Relaxed crystal structures

TlAgHg2As2Se6 (I-42m), relaxed in r2SCAN+rVV10:
{"group": "I-42m", "cell": {"a": 10.593, "c": 11.687}, "sites": [["Tl", "4e", 0, 0, 0.3529], ["Ag", "4d", 0, 0.5, 0.25], ["Hg", "8f", 0.2956, 0, 0], ["As", "8i", 0.2566, 0.2566, 0.2589], ["Se", "16j", 0.0886, 0.3216, 0.3836], ["Se", "8i", 0.1231, 0.1231, 0.1405]]}

CsCuHg5As4Se12 (I-4), relaxed in r2SCAN+rVV10:
{"group": "I-4", "cell": {"a": 10.713, "c": 11.218}, "sites": [["Cs", "2a", 0, 0, 0], ["Cu", "2c", 0, 0.5, 0.25], ["Hg", "2d", 0, 0.5, 0.75], ["Hg", "8g", 0.2388, 0.5065, 0.0022], ["As", "8g", 0.24, 0.2491, 0.2478], ["Se", "8g", 0.39, 0.3899, 0.1607], ["Se", "8g", 0.1573, 0.4078, 0.377], ["Se", "8g", 0.3926, 0.1724, 0.3895]]}

CsCuHg5As4Te4Se8 (I-4), relaxed in r2SCAN+rVV10:
{"group": "I-4", "cell": {"a": 11.118, "c": 11.176}, "sites": [["Cs", "2a", 0, 0, 0], ["Cu", "2c", 0, 0.5, 0.25], ["Hg", "2d", 0, 0.5, 0.75], ["Hg", "8g", 0.2466, 0.5007, 0.0012], ["As", "8g", 0.2491, 0.2467, 0.2373], ["Se", "8g", 0.3928, 0.3909, 0.1615], ["Te", "8g", 0.1607, 0.4067, 0.3854], ["Se", "8g", 0.3875, 0.1662, 0.3838]]}

CsAg4InSnAs4Se12 (I-4), relaxed in r2SCAN+rVV10:
{"group": "I-4", "cell": {"a": 10.627, "c": 11.434}, "sites": [["Cs", "2a", 0, 0, 0], ["Sn", "2c", 0, 0.5, 0.25], ["In", "2d", 0, 0.5, 0.75], ["Ag", "8g", 0.2449, 0.497, -0.002], ["As", "8g", 0.2518, 0.2477, 0.2381], ["Se", "8g", 0.3909, 0.3907, 0.154], ["Se", "8g", 0.1633, 0.3979, 0.3847], ["Se", "8g", 0.3989, 0.1691, 0.3862]]}

CsAg4GaSnAs4Se12 (I-4), relaxed in r2SCAN+rVV10:
{"group": "I-4", "cell": {"a": 10.406, "c": 11.691}, "sites": [["Cs", "2a", 0, 0, 0], ["Sn", "2c", 0, 0.5, 0.25], ["Ga", "2d", 0, 0.5, 0.75], ["Ag", "8g", 0.2339, 0.4948, -0.0034], ["As", "8g", 0.2521, 0.2424, 0.2379], ["Se", "8g", 0.3871, 0.3879, 0.1467], ["Se", "8g", 0.1686, 0.3999, 0.3823], ["Se", "8g", 0.412, 0.1629, 0.3758]]}

CsAg3Hg2SnAs4Se12 (C2), relaxed in r2SCAN+rVV10:
{"group": "I2", "cell": {"a": 10.721, "b": 11.198, "c": 10.792, "beta": 90.1}, "sites": [["Cs", "2a", 0, 0.0078, 0], ["Sn", "2b", 0.5, 0.2414, 0], ["Ag", "2b", 0.5, 0.7585, 0], ["Hg", "4c", 0.483, -0.0108, 0.2815], ["Ag", "4c", 0.7794, 0.0083, 0.4926], ["As", "4c", 0.242, 0.242, 0.2519], ["As", "4c", 0.7419, 0.7536, 0.2395], ["Se", "4c", 0.3781, 0.1636, 0.406], ["Se", "4c", 0.6237, 0.8413, 0.4041], ["Se", "4c", 0.4004, 0.3784, 0.1617], ["Se", "4c", 0.8416, 0.6081, 0.3849], ["Se", "4c", 0.1707, 0.3966, 0.3868], ["Se", "4c", 0.5892, 0.6151, 0.1766]]}

CsAg3Hg2SnAs4Te2Se10 (C2), relaxed in r2SCAN+rVV10:
{"group": "I2", "cell": {"a": 10.702, "b": 11.209, "c": 11.168, "beta": 88.91}, "sites": [["Cs", "2a", 0, -0.0064, 0], ["Sn", "2b", 0.5, 0.2363, 0], ["Ag", "2b", 0.5, 0.7682, 0], ["Hg", "4c", 0.4835, -0.0118, 0.2786], ["Ag", "4c", 0.7682, 0.0044, 0.4992], ["As", "4c", 0.2415, 0.2402, 0.2567], ["As", "4c", 0.7526, 0.7618, 0.2489], ["Se", "4c", 0.3827, 0.1665, 0.4014], ["Se", "4c", 0.618, 0.8419, 0.403], ["Se", "4c", 0.3956, 0.3745, 0.1557], ["Se", "4c", 0.8397, 0.6091, 0.3851], ["Se", "4c", 0.1722, 0.4014, 0.3825], ["Te", "4c", 0.5887, 0.612, 0.1742]]}

CsAg3Hg2SnAs4Te2Se10 (C2), relaxed in r2SCAN+rVV10:
{"group": "I2", "cell": {"a": 10.695, "b": 11.595, "c": 10.802, "beta": 89.82}, "sites": [["Cs", "2a", 0, 0.0067, 0], ["Sn", "2b", 0.5, 0.2394, 0], ["Ag", "2b", 0.5, 0.7551, 0], ["Hg", "4c", 0.4911, -0.0051, 0.2778], ["Ag", "4c", 0.7909, 0.0025, 0.4823], ["As", "4c", 0.2283, 0.2535, 0.239], ["As", "4c", 0.7383, 0.7479, 0.2398], ["Te", "4c", 0.3688, 0.1635, 0.4099], ["Se", "4c", 0.6266, 0.8454, 0.4001], ["Se", "4c", 0.401, 0.3764, 0.1582], ["Se", "4c", 0.8372, 0.6102, 0.3907], ["Se", "4c", 0.1639, 0.3966, 0.385], ["Se", "4c", 0.58, 0.6166, 0.1823]]}

CsAg3Hg2SnAs4Te2Se10 (P1), relaxed in r2SCAN+rVV10:
{"group": "P1", "cell": {"a": 9.681, "b": 9.46, "c": 9.443, "alpha": 110.99, "beta": 112.06, "gamma": 104.53}, "sites": [["Cs", "1a", 0.0011, 0.003, -0.003], ["Sn", "1a", 0.7479, 0.2482, 0.4999], ["Hg", "1a", 0.2565, 0.7456, 0.5], ["Hg", "1a", 0.4773, 0.2487, 0.7422], ["Ag", "1a", 0.506, 0.7459, 0.2522], ["Ag", "1a", 0.2251, 0.5075, 0.7351], ["Ag", "1a", 0.7781, 0.5009, 0.2701], ["As", "1a", 0.4901, 0.4968, 0.4821], ["As", "1a", 0.4995, -0.0169, -0.0104], ["As", "1a", 0.0045, -0.0027, 0.5092], ["As", "1a", 1.0015, 0.5099, 0.0113], ["Te", "1a", 0.7683, 0.7566, 0.1985], ["Te", "1a", 0.2353, 0.4362, -0.0043], ["Se", "1a", 0.515, 0.5382, 0.7558], ["Se", "1a", 0.4838, 0.2383, 0.0174], ["Se", "1a", 0.7826, 0.5473, 0.5677], ["Se", "1a", 0.9769, 0.2208, 0.4356], ["Se", "1a", 0.2109, 0.7927, 0.775], ["Se", "1a", 0.018, 0.4396, 0.2363], ["Se", "1a", 0.5627, 0.7884, 0.5686], ["Se", "1a", 0.2164, -0.005, 0.4315], ["Se", "1a", 0.4568, 0.0153, 0.2401], ["Se", "1a", 0.772, 0.22, 0.7687]]}

CsAg3Hg2SnAs4Se12 (P1), relaxed in r2SCAN+rVV10:
{"group": "P1", "cell": {"a": 9.457, "b": 9.456, "c": 9.438, "alpha": 110.72, "beta": 110.74, "gamma": 107.01}, "sites": [["Cs", "1a", 0.0026, 0.0032, 0.0004], ["Sn", "1a", 0.7452, 0.2433, 0.4997], ["Hg", "1a", 0.2594, 0.7488, 0.5], ["Hg", "1a", 0.4742, 0.2688, 0.7637], ["Ag", "1a", 0.5039, 0.731, 0.2394], ["Ag", "1a", 0.2353, 0.5086, 0.7469], ["Ag", "1a", 0.7727, 0.5036, 0.2636], ["As", "1a", 0.4869, 0.4917, 0.4897], ["As", "1a", 0.5048, -0.004, -0.0084], ["As", "1a", -0.0133, -0.0211, 0.4951], ["As", "1a", 1.0173, 0.5105, 0.0103], ["Se", "1a", 0.774, 0.7565, 0.208], ["Se", "1a", 0.2279, 0.4372, -0.0106], ["Se", "1a", 0.5401, 0.5625, 0.7783], ["Se", "1a", 0.4602, 0.2383, 0.0224], ["Se", "1a", 0.7826, 0.5429, 0.5614], ["Se", "1a", 0.9831, 0.2186, 0.4411], ["Se", "1a", 0.2116, 0.785, 0.7725], ["Se", "1a", 0.0128, 0.4362, 0.2282], ["Se", "1a", 0.5687, 0.7827, 0.5583], ["Se", "1a", 0.2233, 0.0018, 0.4419], ["Se", "1a", 0.4515, -0.0025, 0.2298], ["Se", "1a", 0.7651, 0.22, 0.7687]]}

CsAg3Hg2SnAs4Se12 (P-42c), relaxed in r2SCAN+rVV10:
{"group": "P-42c", "cell": {"a": 10.571, "c": 12.797}, "sites": [["Cs", "2d", 0, 0.5, 0.25], ["Sn", "2e", 0, 0, 0], ["Ag", "2f", 0.5, 0.5, 0], ["Ag", "4j", 0, 0.1553, 0.25], ["Hg", "4i", 0.348, 0.5, 0.25], ["As", "8n", 0.2171, 0.7131, 1.021], ["Se", "8n", 0.301, 0.8062, 0.8719], ["Se", "8n", 0.1738, 0.9132, 0.1197], ["Se", "8n", 0.407, 0.68, 0.1229]]}

CsAg3Hg2SnAs4Se12 (P-42c), relaxed in r2SCAN+rVV10:
{"group": "P-42c", "cell": {"a": 10.753, "c": 11.212}, "sites": [["Cs", "2b", 0.5, 0, 0.25], ["Sn", "2e", 0, 0, 0], ["Ag", "2f", 0.5, 0.5, 0], ["Ag", "4j", 0, 0.2503, 0.25], ["Hg", "4i", 0.2593, 0.5, 0.25], ["As", "8n", 0.252, 0.7428, 0.9934], ["Se", "8n", 0.391, 0.8911, 0.9099], ["Se", "8n", 0.1622, 0.896, 0.1351], ["Se", "8n", 0.3959, 0.6721, 0.1402]]}
